Relaxed surfaces of GaInSn3Mg3Sb8 (P-4)

Miller indices refer to the conventional cell with roughly a = 6.5 Å, c = 12.9 Å. A slab's termination, or an adsorbate's site, needn't be the most stable one. Unless it was free, the lattice is the bulk crystal's, which may come from another functional.

A (110) slab (3 Ga, 3 In, 9 Mg, 24 Sb and 9 Sn atoms), relaxed in r2SCAN with the first 16 atoms held:
48
Lattice="9.183 0 0 0 12.9104 0 0 0 25.9249" pbc="T T F"
Sb 4.615 1.545 11.762
Sn 2.296 3.172 11.845
Mg 6.887 3.204 11.845
Sb 9.182 8.085 11.811
Mg 2.296 9.706 11.845
Sn 6.887 9.738 11.845
Sb 9.16 1.545 11.928
Sb 4.593 8.085 11.878
Ga 0 0 14.14
In 4.591 0 14.14
Sb 2.329 4.825 14.139
Sb 6.854 4.825 14.142
Sn 0 6.455 14.14
Mg 4.591 6.455 14.14
Sb 2.213 11.365 14.117
Sb 6.97 11.365 14.163
Sb 0.042 7.994 6.856
Sb 0.018 1.446 7.009
Sb 4.539 7.765 7.047
Sb 4.696 1.172 7.12
Mg 6.869 9.262 7.71
Mg 2.427 2.698 7.785
Sn 6.89 2.721 7.805
Sn 2.263 9.259 7.751
Mg 0.096 6.642 9.359
Ga 4.588 0.03 9.536
In 9.147 0.049 9.49
Sb 7.024 4.902 9.534
Sb 6.775 11.372 9.541
Sb 2.277 4.846 9.552
Sn 4.625 6.436 9.552
Sb 2.366 11.397 9.558
Sb 0.108 1.601 16.307
Sb 4.55 1.631 16.442
Sb 4.646 8.151 16.392
Sn 2.273 9.712 16.44
Sn 6.937 3.171 16.453
Sb 9.132 8.09 16.484
Mg 2.317 3.381 16.601
Mg 6.911 9.867 16.609
Ga 4.71 12.479 18.089
Sn 4.49 5.988 18.169
In 9.105 12.445 18.199
Mg 0.102 5.968 18.276
Sb 6.855 4.618 18.889
Sb 2.436 11.206 18.857
Sb 6.764 11.231 19.114
Sb 2.375 4.628 19.179

A (110) slab (3 Ga, 3 In, 9 Mg, 24 Sb and 9 Sn atoms), relaxed in r2SCAN with the first 24 atoms held:
48
Lattice="9.183 0 0 0 12.9104 0 0 0 28.1388" pbc="T T F"
Sb 2.213 11.365 11.74
Ga 0 0 11.763
In 4.591 0 11.763
Sb 2.329 4.825 11.762
Sb 6.854 4.825 11.764
Sn 0 6.455 11.763
Mg 4.591 6.455 11.763
Sb 6.97 11.365 11.786
Sb 0.023 1.545 13.975
Sb 4.59 8.085 14.025
Sb 4.568 1.545 14.142
Mg 2.296 3.204 14.058
Sn 6.887 3.172 14.058
Sb 0.001 8.085 14.092
Sn 2.296 9.738 14.058
Mg 6.887 9.706 14.058
Sb 6.804 11.365 16.331
In 0 0 16.354
Ga 4.591 0 16.354
Sb 2.262 4.825 16.355
Sb 6.921 4.825 16.353
Mg 0 6.455 16.354
Sn 4.591 6.455 16.354
Sb 2.379 11.365 16.377
Sb 6.762 4.399 6.909
Sb 2.333 4.5 7.11
Mg 9.06 5.748 7.78
Sn 4.682 5.854 7.864
Sb 4.56 1.396 9.347
Sn 6.967 9.952 9.274
Sb 0.001 1.248 9.417
Sb 9.068 8.021 9.384
Sn 2.24 3.01 9.544
Mg 6.913 3.064 9.477
Sb 4.713 8.162 9.459
Mg 2.248 9.341 9.831
Mg 6.883 2.804 18.248
Sb 0.185 8.513 18.158
Sb 4.482 1.545 18.519
Sn 6.866 9.658 18.622
Sb 0.144 1.631 18.708
Sn 2.384 3.46 18.905
Sb 4.729 7.796 18.867
Mg 2.596 9.75 18.851
Ga 0.181 12.4 20.263
In 4.576 12.382 20.407
Sb 7.088 11.153 21.035
Sb 2.24 11.169 21.321

A (102) slab (3 Ga, 3 In, 9 Mg, 24 Sb and 9 Sn atoms), relaxed in r2SCAN with the first 16 atoms held:
48
Lattice="6.4934 0 0 0 18.3121 0 0 0 25.9027" pbc="T T F"
Sn 0 13.641 11.748
Sb 4.845 2.263 11.783
Mg 0 4.541 11.804
Sb 4.945 6.891 11.806
Ga 0 9.102 11.787
Sb 4.912 11.29 11.792
Sb 4.847 15.94 11.794
Sn 0 18.258 11.787
Sb 1.581 9.094 13.975
Sb 1.646 13.673 14.048
Sn 3.247 2.261 14.116
In 3.247 6.8 14.076
Mg 3.247 11.361 14.06
Mg 3.247 15.956 14.076
Sb 1.648 18.24 14.104
Sb 1.548 4.529 14.155
Sb 4.866 2.23 6.886
Sb 4.675 11.6 6.885
Sb 4.85 15.826 6.884
Sb 4.603 6.761 7.002
Mg 5.968 9.215 7.644
Sn 6.138 4.554 7.828
Ga 6.047 13.623 7.816
Sn 6.076 18.151 7.752
Mg 3.367 2.212 9.374
In 3.363 11.368 9.392
Sb 1.652 13.671 9.447
Mg 3.353 15.932 9.368
Sn 3.255 6.939 9.519
Sb 1.72 18.257 9.518
Sb 1.769 4.512 9.599
Sb 1.529 9.173 9.55
Sb 5.014 2.336 16.349
Sb 4.978 15.973 16.296
Ga 0.069 4.576 16.432
Sb 4.914 6.707 16.377
Sn 0.089 9.023 16.43
Sb 4.832 11.275 16.382
Sn 6.485 13.557 16.363
Mg 0.11 18.297 16.515
In 2.787 2.328 18.072
Sn 2.852 15.955 18.061
Mg 2.719 6.691 18.18
Mg 2.794 11.314 18.269
Sb 1.163 4.439 18.833
Sb 1.38 13.709 18.836
Sb 1.383 9.024 18.884
Sb 1.614 18.232 18.964

A (111) slab (3 Ga, 3 In, 9 Mg, 24 Sb and 9 Sn atoms), relaxed in r2SCAN with the first 16 atoms held:
48
Lattice="9.183 0 0 4.5915 13.7025 0 0 0 26.8038" pbc="T T F"
Sb 4.59 3.782 11.496
Sb 9.184 3.76 11.56
Sn 2.296 5.329 12.082
Mg 6.887 5.299 12.071
Sb 6.854 13.633 12.6
Sb 11.512 13.634 12.598
Sn 4.591 1.466 13.145
Mg 9.183 1.466 13.145
Sb 9.206 9.802 13.584
Sb 4.568 9.746 13.741
Sn 6.887 11.306 14.208
Mg 11.479 11.337 14.218
Sb 2.379 6.085 14.812
Sb 6.804 6.1 14.768
Ga 4.591 7.548 15.308
In 9.183 7.548 15.308
Sb 5.092 5.587 6.75
Sb 9.541 5.091 6.951
Sb 7.869 1.217 7.884
Mg 5.785 3.13 7.903
Mg 2.688 6.25 8.07
Sn 7.296 6.337 8.115
Sn 9.797 3.054 8.929
Sb 9.664 11.196 9.013
Sb 3.442 2.21 9.263
Sb 5.13 11.717 9.828
Sn 11.768 12.939 9.85
Mg 7.732 13.024 9.955
Sb 11.581 7.7 10.454
Sb 7.273 7.715 10.552
In 4.83 9.157 10.948
Ga 9.433 9.333 10.922
Sb 9.285 2.171 15.836
Sb 4.599 2.3 15.885
Sn 6.995 3.74 16.368
Mg 2.269 3.817 16.585
Sb 6.903 12.211 16.93
Mg 9.395 13.438 16.929
Sb 11.689 11.934 16.98
Sn 9.182 0.029 17.787
Sb 4.531 8.259 17.868
Mg 6.908 9.629 17.931
Sb 9.308 8.272 18.058
In 4.578 5.661 18.918
Ga 9.332 5.758 18.867
Sn 11.58 9.841 18.97
Sb 7.084 4.277 19.156
Sb 2.211 4.244 19.414

A (101) slab (2 Ga, 2 In, 6 Mg, 16 Sb and 6 Sn atoms), relaxed in r2SCAN with the first 10 atoms held:
32
Lattice="6.4934 0 0 0 14.4513 0 0 0 25.9208" pbc="T T F"
Mg 3.247 1.39 11.51
Ga 0 8.616 11.51
Sb 4.945 6.525 12.228
Sb 1.646 13.667 12.206
Mg 3.247 11.479 12.95
Mg 0 4.295 12.971
Sb 1.581 9.301 13.588
Sb 4.845 2.127 13.672
In 3.247 7.157 14.411
Sn 0 14.383 14.411
Sb 4.568 4.967 7.671
Sb 2.315 13.004 8.013
Sn 6.261 2.665 8.111
Sb 4.427 0.289 9.163
In 2.964 10.492 9.188
Sb 1.452 8.059 9.265
Mg 6.351 5.671 9.644
Sn 3.16 5.793 10.006
Sn 0.087 13.045 9.966
Sb 1.435 3.508 10.642
Sb 5.13 10.769 10.886
Sb 1.728 4.855 15.073
Sb 4.793 12.213 15.193
Sn 0.031 10.04 15.866
Sn 3.297 2.619 16.001
Sb 5.12 7.622 16.534
Ga 6.19 5.099 16.681
Sb 1.317 0.753 16.805
Mg 2.688 12.761 16.989
Mg 3.163 8.998 17.825
Sb 4.633 3.77 18.178
Sb 1.222 10.768 18.318

A (113) slab (4 Ga, 4 In, 12 Mg, 32 Sb and 12 Sn atoms), relaxed in r2SCAN with the first 24 atoms held:
64
Lattice="9.183 0 0 4.5915 18.8789 0 0 0 26.5196" pbc="T T F"
Sb 4.593 0.479 11.142
Sb 9.182 0.528 11.096
Sn 4.591 16.593 11.5
Mg 9.183 16.593 11.5
Sb 6.804 4.439 11.926
Sb 2.379 4.405 11.958
Mg 2.296 1.613 12.302
Sn 6.887 1.635 12.325
Sb 9.206 8.271 12.571
Sb 4.568 8.15 12.684
Ga 4.591 5.479 13.07
In 9.183 5.479 13.07
Sb 11.512 12.13 13.45
Sb 6.854 12.128 13.451
Mg 2.296 9.345 13.838
Sn 6.887 9.323 13.814
Sb 9.182 16.057 14.236
Sb 4.593 16.008 14.282
Mg 4.591 13.243 14.64
Sn 9.183 13.243 14.64
Sb 2.213 1.089 15.066
Sb 6.97 1.055 15.098
Mg 11.479 17.141 15.442
Sn 6.887 17.163 15.465
Sb 6.039 0.704 6.769
Sb 3.639 4.418 7.697
Sb 1.421 0.547 8.428
Mg 7.924 1.839 8.427
Sn 7.608 17.043 8.451
Mg 10.642 17.467 8.516
Sn 4.139 1.779 8.583
Sb 10.853 8.066 8.572
Sb 6.614 9.006 8.568
Mg 5.63 6.214 8.767
Sb 4.845 11.395 8.98
Sb 9.359 11.701 9.129
Sb 7.955 4.579 9.239
Sn 1.631 5.385 9.44
In 4.014 8.793 9.994
Ga 8.898 9.21 10.054
Sb 11.498 15.417 10.283
Sb 6.795 15.294 10.384
Mg 7.055 12.328 10.634
Sn 11.558 12.493 10.641
Sb 4.578 4.942 15.655
Sb 9.325 4.856 15.854
In 4.595 2.183 16.19
Ga 9.132 2.203 16.198
Mg 6.951 6.126 16.433
Sb 2.415 8.715 16.583
Sb 6.788 8.868 16.62
Mg 9.25 9.995 17.152
Sn 2.419 5.923 17.328
Sb 4.443 12.668 17.395
Sb 9.242 12.772 17.441
Mg 6.795 13.946 18.012
Sn 4.552 9.843 18.187
Sb 11.523 16.306 18.17
Sb 7.064 16.809 18.312
Ga 9.547 17.973 18.534
In 4.481 18.072 18.612
Sb 8.376 1.879 18.809
Sb 5.462 1.64 18.887
Sn 11.484 13.526 19.101

A (113) slab (4 Ga, 4 In, 12 Mg, 32 Sb and 12 Sn atoms), relaxed in r2SCAN with the first 24 atoms held:
64
Lattice="9.183 0 0 4.5915 18.8789 0 0 0 26.5196" pbc="T T F"
Sb 4.593 0.479 11.142
Sb 9.182 0.528 11.096
Sn 4.591 16.593 11.5
Mg 9.183 16.593 11.5
Sb 6.804 4.439 11.926
Sb 2.379 4.405 11.958
Mg 2.296 1.613 12.302
Sn 6.887 1.635 12.325
Sb 9.206 8.271 12.571
Sb 4.568 8.15 12.684
Ga 4.591 5.479 13.07
In 9.183 5.479 13.07
Sb 11.512 12.13 13.45
Sb 6.854 12.128 13.451
Mg 2.296 9.345 13.838
Sn 6.887 9.323 13.814
Sb 9.182 16.057 14.236
Sb 4.593 16.008 14.282
Mg 4.591 13.243 14.64
Sn 9.183 13.243 14.64
Sb 2.213 1.089 15.066
Sb 6.97 1.055 15.098
Mg 11.479 17.141 15.442
Sn 6.887 17.163 15.465
Sb 6.15 0.673 6.767
Sb 3.682 4.387 7.69
Sb 1.547 0.489 8.372
Sn 7.667 16.987 8.419
Sn 4.211 1.735 8.544
Mg 8.017 1.726 8.503
Mg 10.681 17.393 8.456
Sb 10.86 8.022 8.574
Sb 6.628 8.989 8.586
Mg 5.668 6.169 8.771
Sb 4.841 11.369 8.979
Sb 9.368 11.694 9.148
Sb 7.976 4.514 9.232
Sn 1.645 5.334 9.419
In 4.022 8.753 9.977
Ga 8.923 9.203 10.05
Sb 11.502 15.399 10.297
Sb 6.804 15.295 10.394
Mg 7.049 12.354 10.622
Sn 11.585 12.483 10.64
Sb 4.575 4.918 15.655
Sb 9.314 4.843 15.855
In 4.603 2.156 16.209
Ga 9.126 2.186 16.21
Mg 6.938 6.102 16.446
Sb 2.385 8.682 16.59
Sb 6.792 8.85 16.622
Mg 9.24 10.004 17.164
Sn 2.413 5.887 17.322
Sb 4.44 12.687 17.408
Sb 9.237 12.773 17.444
Mg 6.802 13.967 18.015
Sn 4.537 9.86 18.108
Sb 11.523 16.318 18.175
Sb 7.064 16.82 18.316
Ga 9.547 17.984 18.556
In 4.481 18.082 18.628
Sb 8.373 1.886 18.83
Sb 5.459 1.648 18.922
Sn 11.471 13.543 19.11

A (103) slab (3 Ga, 3 In, 9 Mg, 24 Sb and 9 Sn atoms), relaxed in r2SCAN with the first 20 atoms held:
48
Lattice="6.4934 0 0 0 23.3699 0 0 0 24.7255" pbc="T T F"
Sb 4.912 14.689 10.34
Sb 1.648 3.094 10.381
Sn 0 17.003 10.757
Sn 3.247 5.38 10.85
Sb 1.548 7.596 11.332
Sb 4.847 19.249 11.252
In 3.247 9.838 11.7
Sn 0 21.523 11.7
Sb 4.845 0.426 12.149
Sb 1.581 12.108 12.05
Mg 0 2.656 12.617
Mg 3.247 14.315 12.578
Sb 1.646 16.584 13.019
Sb 4.945 4.961 13.079
Ga 0 7.132 13.494
Mg 3.247 18.817 13.494
Sb 4.912 9.276 13.927
Sb 1.648 21.051 13.968
Sn 0 11.591 14.344
Sn 3.247 23.337 14.437
Sb 4.751 1.369 7.396
Sb 1.298 12.842 7.581
Sn 5.465 22.092 8.106
Sb 4.536 5.831 8.312
Sn 2.284 10.286 8.262
Sb 1.339 17.425 8.284
Sn 6.063 3.497 8.598
In 2.765 15.026 8.589
Mg 6.225 7.93 9.244
Mg 2.903 19.528 9.24
Sb 4.882 10.397 9.383
Sb 1.54 22.021 9.357
Mg 3.242 0.851 9.821
Ga 6.462 12.536 9.896
Sb 1.812 2.349 14.741
Sb 4.953 13.916 14.83
Sn 0.111 16.229 15.33
In 3.339 4.705 15.382
Mg 2.688 9.168 15.812
Mg 5.908 20.856 15.842
Sb 1.13 6.467 15.856
Sb 4.519 18.115 15.936
Ga 6.183 2.12 16.265
Mg 2.783 13.763 16.549
Sb 1.324 11.337 16.801
Sb 4.748 23.27 16.848
Sb 5.652 4.599 17.173
Sb 2.336 16.579 17.218

A (210) slab (4 Ga, 4 In, 12 Mg, 32 Sb and 12 Sn atoms), relaxed in r2SCAN with the first 24 atoms held:
64
Lattice="12.9104 0 0 0 14.5196 0 0 0 26.0734" pbc="T T F"
Sb 4.825 3.598 11.546
Sb 1.545 10.894 11.471
Sb 11.365 3.716 11.562
Sb 8.085 10.878 11.589
Ga 0 5.808 12.283
Sn 6.455 5.808 12.283
Sn 3.172 13.068 12.283
Mg 9.706 13.068 12.283
Sb 8.085 0.738 12.978
Sb 11.365 7.9 13.005
Sb 4.825 8.017 13.021
Sb 1.545 0.722 13.096
Mg 3.204 2.904 13.735
Sn 9.738 2.904 13.735
In 0 10.164 13.735
Mg 6.455 10.164 13.735
Sb 1.545 5.086 14.375
Sb 4.825 12.31 14.45
Sb 8.085 5.07 14.493
Sb 11.365 12.428 14.466
Ga 0 0 15.187
Sn 6.455 0 15.187
Sn 3.172 7.26 15.187
Mg 9.706 7.26 15.187
Sb 5.139 4.564 7.312
Sb 8.715 11.549 7.542
Sb 7.231 2.581 8.132
Sb 4.506 9.496 8.27
In 12.388 4.633 8.439
Mg 5.884 7.116 8.356
Mg 4.462 1.695 8.486
Sb 1.676 2.398 8.538
Sb 10.893 9.913 8.514
Sn 8.825 14.181 8.679
Sn 6.399 11.247 9.348
Sn 3.22 4.621 9.476
Mg 9.287 4.042 9.557
Sb 8.08 6.544 10.038
Sb 1.251 6.605 10.009
Ga 12.331 11.6 9.996
Sb 4.967 13.75 10.05
Sb 11.306 13.981 10.019
Mg 3.216 8.662 10.628
Mg 6.619 1.5 10.739
In 0.159 1.55 10.782
Sn 9.693 8.732 10.853
Sb 11.485 2.26 15.921
Sb 4.891 2.174 16.032
Sb 1.686 9.544 15.953
Sb 7.861 9.333 16.162
Mg 2.564 12.23 16.193
Mg 5.992 4.681 16.358
Sn 9.66 11.488 16.56
In 0.051 4.676 16.71
Mg 10.602 0 17.276
Sn 2.443 1.776 17.322
Ga 12.414 9.113 17.336
Sb 7.942 13.574 17.492
Sb 4.174 6.339 17.699
Sb 11.208 6.817 17.69
Sn 8.252 7.021 17.78
Sb 0.634 13.639 17.751
Sb 2.246 4.357 18.538
Sb 11.699 11.328 18.564

A (110) slab (6 Ga, 6 In, 18 Mg, 48 Sb and 18 Sn atoms), relaxed in r2SCAN with the first 48 atoms held:
96
Lattice="9.183 0 0 0 25.8207 0 0 0 28.2806" pbc="T T F"
Sb 4.615 1.545 11.762
Sn 2.296 3.172 11.845
Mg 6.887 3.204 11.845
Sb 9.182 8.085 11.811
Mg 2.296 9.706 11.845
Sn 6.887 9.738 11.845
Sb 4.615 14.456 11.762
Sn 2.296 16.082 11.845
Mg 6.887 16.114 11.845
Sb 9.182 20.995 11.811
Mg 2.296 22.617 11.845
Sn 6.887 22.649 11.845
Sb 9.16 1.545 11.928
Sb 4.593 8.085 11.878
Sb 9.16 14.456 11.928
Sb 4.593 20.995 11.878
Ga 0 0 14.14
In 4.591 0 14.14
Sb 2.329 4.825 14.139
Sb 6.854 4.825 14.142
Sn 0 6.455 14.14
Mg 4.591 6.455 14.14
Sb 2.213 11.365 14.117
Ga 0 12.91 14.14
In 4.591 12.91 14.14
Sb 2.329 17.736 14.139
Sb 6.854 17.736 14.142
Sn 0 19.366 14.14
Mg 4.591 19.366 14.14
Sb 2.213 24.275 14.117
Sb 6.97 11.365 14.163
Sb 6.97 24.275 14.163
Sb 0.023 1.545 16.353
Mg 2.296 3.204 16.436
Sn 6.887 3.172 16.436
Sb 4.59 8.085 16.402
Sn 2.296 9.738 16.436
Mg 6.887 9.706 16.436
Sb 0.023 14.456 16.353
Mg 2.296 16.114 16.436
Sn 6.887 16.082 16.436
Sb 4.59 20.995 16.402
Sn 2.296 22.649 16.436
Mg 6.887 22.617 16.436
Sb 4.568 1.545 16.519
Sb 0.001 8.085 16.47
Sb 4.568 14.456 16.519
Sb 0.001 20.995 16.47
Sb 9.166 7.81 6.808
Sb 4.556 7.541 7.02
Sb 0.049 1.309 7.225
Sb 4.694 0.961 7.278
Sn 2.269 8.994 7.564
Mg 6.829 9.033 7.676
Mg 2.481 2.503 7.916
Sn 6.875 2.517 7.859
Sb 6.86 17.377 9.236
Sb 2.368 11.224 9.338
Mg 0.068 6.554 9.415
Sb 6.75 11.277 9.374
Sb 2.351 17.507 9.409
Sb 2.384 23.987 9.388
Sb 6.755 24.068 9.439
Sb 2.259 4.786 9.522
Sb 7.024 4.817 9.497
Sn 4.631 6.322 9.617
In 0.031 25.542 9.658
Ga 4.501 25.543 9.719
In 9.182 12.58 9.924
Ga 4.524 12.561 10.012
Sn 4.757 18.824 10.141
Mg 9.088 18.834 10.064
Sn 4.426 5.914 18.14
Mg 0.095 5.924 18.217
Ga 4.659 25.471 18.269
In 0.001 25.49 18.356
Ga 4.682 12.632 18.562
In 9.152 12.631 18.622
Sn 4.552 19.232 18.663
Sb 2.428 11.158 18.842
Sb 2.159 17.728 18.784
Sb 6.924 17.696 18.759
Sb 6.832 4.597 18.872
Sb 6.799 11.076 18.892
Mg 9.115 19.464 18.865
Sb 6.815 24.134 18.943
Sb 2.433 24.188 18.907
Sb 2.323 4.467 19.045
Sn 2.308 15.428 20.422
Mg 6.702 15.413 20.365
Mg 2.354 21.944 20.605
Sn 6.914 21.904 20.717
Sb 4.489 13.871 21.003
Sb 9.134 14.22 21.055
Sb 4.627 20.451 21.261
Sb 0.017 20.72 21.472

A (120) slab (8 Ga, 8 In, 24 Mg, 64 Sb and 24 Sn atoms), relaxed in r2SCAN with the first 44 atoms held:
128
Lattice="14.5196 0 0 0 25.8207 0 0 0 25.9557" pbc="T T F"
Sb 2.226 1.545 10.871
Sb 2.226 14.456 10.871
In 7.26 0 11.526
Sn 0 3.172 11.526
Mg 7.26 6.455 11.526
Mg 0 9.706 11.526
In 7.26 12.91 11.526
Sn 0 16.082 11.526
Mg 7.26 19.366 11.526
Mg 0 22.617 11.526
Sb 12.294 1.545 12.18
Sb 5.114 4.825 12.242
Sb 12.294 14.456 12.18
Sb 5.114 17.736 12.242
Sb 12.351 8.085 12.284
Sb 5.01 11.365 12.3
Sb 12.351 20.995 12.284
Sb 5.01 24.275 12.3
Ga 2.904 0 12.978
Mg 10.164 3.204 12.978
Sn 2.904 6.455 12.978
Sn 10.164 9.738 12.978
Ga 2.904 12.91 12.978
Mg 10.164 16.114 12.978
Sn 2.904 19.366 12.978
Sn 10.164 22.649 12.978
Sb 0.694 4.825 13.713
Sb 7.976 8.085 13.671
Sb 0.797 11.365 13.656
Sb 0.694 17.736 13.713
Sb 7.976 20.995 13.671
Sb 0.797 24.275 13.656
Sb 8.034 1.545 13.775
Sb 8.034 14.456 13.775
In 13.068 0 14.43
Sn 5.808 3.172 14.43
Mg 13.068 6.455 14.43
Mg 5.808 9.706 14.43
In 13.068 12.91 14.43
Sn 5.808 16.082 14.43
Mg 13.068 19.366 14.43
Mg 5.808 22.617 14.43
Sb 3.582 1.545 15.084
Sb 3.582 14.456 15.084
Sb 3.777 17.297 7.462
Sn 6.35 18.274 7.74
Sb 11.068 20.643 7.669
Sb 10.345 14.108 7.797
Sb 4.78 5.626 7.877
Sb 3.743 24.056 7.852
Sb 11.821 8.758 7.979
Sn 13.727 21.591 7.992
Sb 12.024 2.322 8.094
Sn 9.286 3.539 8.132
Sb 4.078 11.704 8.071
Ga 5.381 0.052 8.668
Sn 8.135 15.774 8.685
Mg 1.957 18.857 8.8
Mg 2.185 5.981 8.851
Mg 9.052 9.024 8.916
In 1.438 12.29 9.085
Sb 5.911 13.805 9.142
Mg 9.169 22.137 9.06
Sb 13.719 4.529 9.158
Sb 6.338 7.751 9.209
Sb 13.849 17.637 9.225
Sb 6.663 20.832 9.162
Sb 13.522 24.155 9.164
In 1.536 25.242 9.209
Mg 11.493 16.085 9.291
Sb 6.888 1.917 9.407
Sb 13.253 11.067 9.352
Ga 11.756 0.275 9.947
Mg 4.466 3.487 9.87
Mg 4.393 16.053 9.936
Sn 11.734 6.61 9.958
Ga 11.361 12.923 10.013
Sn 4.41 9.681 10.076
Sn 11.669 19.336 10.093
Sn 4.505 22.432 10.147
Sb 9.524 4.931 10.649
Sb 2.118 8.066 10.73
Sb 9.364 11.225 10.722
Sb 9.428 17.613 10.723
Sb 2.157 20.91 10.702
Sb 9.602 24.404 10.682
Sb 10.899 4.702 15.233
Sb 3.69 20.976 15.225
Sb 10.964 24.136 15.234
Sb 3.651 8 15.254
Sb 10.726 11.494 15.273
Sb 10.803 17.842 15.307
Sn 1.303 9.522 15.809
Ga 8.967 0.012 15.943
Sn 8.658 6.426 15.862
Sn 1.398 22.592 15.88
Mg 1.415 3.142 16.02
Ga 8.571 13.186 16.009
Sn 8.594 19.52 15.998
Mg 1.342 16.398 16.085
Sb 13.439 14.828 16.549
Sb 7.074 23.977 16.603
Mg 8.834 3.175 16.664
Sb 6.478 4.727 16.731
In 4.272 12.332 16.746
Sb 13.989 20.661 16.747
Sb 14.416 0.894 16.814
Sb 13.664 7.922 16.793
Sb 6.805 11.244 16.792
Sb 6.609 17.439 16.798
Mg 11.159 9.227 16.896
In 4.37 25.2 16.871
Mg 11.275 21.935 17.04
Mg 3.622 18.891 17.105
Mg 3.851 5.947 17.156
Sn 12.193 2.864 17.271
Ga 0.427 12.963 17.288
Sn 11.042 16.449 17.823
Sb 8.303 15.232 17.862
Sb 1.73 24.615 17.885
Sn 6.6 8.68 17.964
Sb 8.506 21.668 17.977
Sb 2.065 11.146 18.103
Sb 1.028 18.536 18.079
Sb 9.982 1.197 18.159
Sn 13.978 5.363 18.216
Sb 9.259 7.733 18.286
Sb 2.031 4.386 18.494
